Relaxed point defects in Tb5Ag2Bi (I4/mcm)

Each is one defect in a periodic cell, named by the atoms that it adds and removes. Nearby atoms may have rearranged, and its site needn't be the most stable one. Unless it was free, the lattice is the bulk crystal's, which may come from another functional.

One Tb vacancy (Ag16Bi8Tb39), relaxed in r2SCAN:
63
Lattice="-8.1741 -8.1741 0 0 -16.3482 0 -16.3482 -16.3482 13.1101" pbc="T T T"
Ag -7.033 -21.463 0
Ag -5.17 -17.469 0
Ag -3.059 -15.208 0
Ag -7.053 -13.344 0
Tb -4.087 -12.261 0
Ag -1.121 -11.178 0
Ag -5.115 -9.315 0
Tb 0 -8.174 0
Ag -3.004 -7.053 0
Tb -4.087 -4.087 0
Ag -1.141 -3.059 0
Tb -9.378 -21.796 1.877
Tb -6.952 -19.186 1.911
Tb -2.726 -17.552 1.877
Tb -5.337 -15.126 1.911
Tb -9.396 -13.511 1.911
Tb -6.971 -10.9 1.877
Tb -2.838 -9.396 1.911
Tb -5.448 -6.971 1.877
Bi -8.174 -16.348 3.283
Bi -4.087 -12.261 3.261
Bi -8.174 -8.174 3.313
Bi -4.087 -4.087 3.261
Tb -13.496 -25.789 4.64
Tb -9.441 -19.201 4.64
Tb -11.027 -15.081 4.64
Tb -6.907 -13.496 4.64
Tb -11.006 -23.261 4.654
Tb -6.913 -21.69 4.654
Tb -13.516 -17.61 4.654
Tb -9.436 -11.006 4.654
Ag -15.251 -27.498 6.555
Ag -11.164 -25.621 6.555
Ag -13.372 -23.426 6.555
Ag -9.273 -21.532 6.555
Tb -12.261 -20.435 6.555
Ag -15.25 -19.338 6.555
Ag -11.15 -17.445 6.555
Tb -8.174 -16.348 6.555
Ag -13.358 -15.25 6.555
Ag -9.271 -13.372 6.555
Tb -12.261 -12.261 6.555
Tb -8.174 -8.174 6.555
Tb -15.087 -29.864 8.456
Tb -17.615 -27.375 8.47
Tb -13.496 -25.789 8.47
Tb -11.006 -23.261 8.456
Tb -15.081 -21.67 8.47
Tb -17.61 -19.18 8.456
Tb -13.516 -17.61 8.456
Tb -11.027 -15.081 8.47
Bi -20.435 -28.609 9.849
Bi -16.348 -24.522 9.827
Bi -20.435 -20.435 9.849
Bi -16.348 -16.348 9.797
Tb -19.074 -33.9 11.233
Tb -21.685 -31.474 11.199
Tb -17.552 -29.971 11.233
Tb -15.126 -27.36 11.199
Tb -19.186 -25.745 11.199
Tb -21.796 -23.319 11.233
Tb -17.57 -21.685 11.199
Tb -15.145 -19.074 11.233

One Ag vacancy (Ag15Bi8Tb40), relaxed in r2SCAN:
63
Lattice="-8.1741 -8.1741 0 0 -16.3482 0 -16.3482 -16.3482 13.1101" pbc="T T T"
Ag -7.036 -21.481 0
Tb -0.08 -16.34 0
Ag -2.973 -15.234 0
Ag -7.046 -13.397 0
Tb -4.079 -12.341 0
Ag -1.045 -11.123 0
Ag -5.205 -9.292 0
Tb -0.141 -8.153 0
Ag -3.012 -7.099 0
Tb -4.065 -4.228 0
Ag -1.136 -2.959 0
Tb -9.365 -21.626 1.906
Tb -6.849 -19.11 1.907
Tb -2.922 -17.621 1.869
Tb -5.36 -15.183 1.869
Tb -9.399 -13.486 1.9
Tb -6.901 -10.988 1.883
Tb -2.873 -9.466 1.909
Tb -5.379 -6.96 1.909
Bi -8.201 -24.518 3.269
Bi -8.177 -16.34 3.27
Bi -4.083 -12.288 3.269
Bi -4.079 -4.09 3.27
Tb -11.014 -23.276 4.623
Tb -6.908 -21.666 4.649
Tb -9.404 -19.169 4.649
Tb -11.01 -15.097 4.638
Tb -6.904 -13.506 4.637
Tb -9.419 -10.991 4.637
Tb -13.507 -25.768 4.67
Tb -13.522 -17.609 4.663
Tb -16.343 -32.671 6.555
Ag -15.242 -27.503 6.555
Ag -11.144 -25.616 6.555
Ag -13.355 -23.405 6.555
Ag -9.273 -21.534 6.555
Tb -12.236 -20.43 6.555
Ag -15.248 -19.335 6.555
Ag -11.155 -17.448 6.555
Tb -8.176 -16.329 6.555
Ag -13.361 -15.242 6.555
Ag -9.268 -13.355 6.555
Tb -12.242 -12.263 6.555
Tb -13.507 -25.768 8.44
Tb -13.522 -17.609 8.447
Tb -15.082 -29.84 8.461
Tb -17.578 -27.343 8.461
Tb -11.014 -23.276 8.488
Tb -15.078 -21.68 8.473
Tb -17.593 -19.166 8.473
Tb -11.01 -15.097 8.472
Bi -16.375 -32.692 9.841
Bi -20.431 -28.636 9.841
Bi -16.351 -24.514 9.84
Bi -20.427 -20.438 9.84
Tb -19.27 -33.969 11.241
Tb -21.708 -31.531 11.241
Tb -17.539 -29.8 11.204
Tb -15.023 -27.284 11.203
Tb -19.221 -25.814 11.201
Tb -21.727 -23.308 11.201
Tb -17.573 -21.66 11.211
Tb -15.075 -19.163 11.227

One Bi vacancy (Ag16Bi7Tb40), relaxed in r2SCAN:
63
Lattice="-8.1741 -8.1741 0 0 -16.3482 0 -16.3482 -16.3482 13.1101" pbc="T T T"
Tb -4.087 -12.261 0.013
Tb -4.087 -4.087 0.013
Ag -7.082 -21.554 0.053
Ag -2.968 -15.256 0.053
Ag -5.206 -9.266 0.053
Tb -8.174 -8.174 0.054
Ag -1.092 -2.968 0.053
Tb -9.444 -21.661 1.913
Tb -6.927 -19.175 1.902
Tb -2.861 -17.618 1.913
Tb -5.348 -15.101 1.902
Tb -9.422 -13.522 1.902
Tb -6.904 -11.035 1.913
Tb -2.827 -9.422 1.902
Tb -5.313 -6.904 1.913
Bi -8.174 -16.348 3.278
Bi -4.087 -12.261 3.278
Bi -4.087 -4.087 3.278
Tb -11.035 -23.252 4.642
Tb -6.904 -21.661 4.642
Tb -13.487 -17.618 4.642
Tb -9.444 -11.035 4.642
Tb -13.522 -25.77 4.653
Tb -9.422 -19.175 4.653
Tb -11.001 -15.101 4.653
Tb -6.927 -13.522 4.653
Ag -11.142 -25.614 6.502
Ag -9.266 -21.554 6.502
Tb -12.261 -20.435 6.542
Ag -15.256 -19.316 6.502
Ag -13.38 -15.256 6.502
Tb -12.261 -12.261 6.542
Tb -8.174 -8.174 6.501
Ag -15.242 -27.508 6.561
Tb -16.348 -24.522 6.575
Ag -13.363 -23.416 6.561
Ag -11.16 -17.454 6.561
Ag -9.28 -13.363 6.561
Tb -15.103 -29.878 8.442
Tb -10.993 -23.277 8.442
Tb -17.594 -19.167 8.442
Tb -13.53 -17.594 8.442
Tb -17.603 -27.371 8.451
Tb -13.499 -25.777 8.451
Tb -15.093 -21.674 8.451
Tb -11.023 -15.093 8.451
Bi -16.348 -24.522 9.833
Bi -12.261 -20.435 9.833
Bi -16.348 -16.348 9.833
Bi -12.261 -12.261 9.833
Tb -19.167 -33.942 11.224
Tb -21.674 -31.441 11.214
Tb -17.594 -29.878 11.224
Tb -15.093 -27.371 11.214
Tb -19.197 -25.777 11.214
Tb -21.704 -23.277 11.224
Tb -17.603 -21.674 11.214
Tb -15.103 -19.167 11.224
Ag -21.537 -33.803 13.104
Ag -23.416 -29.711 13.104
Ag -17.454 -27.508 13.104
Tb -16.348 -24.522 13.09
Ag -19.334 -23.416 13.104
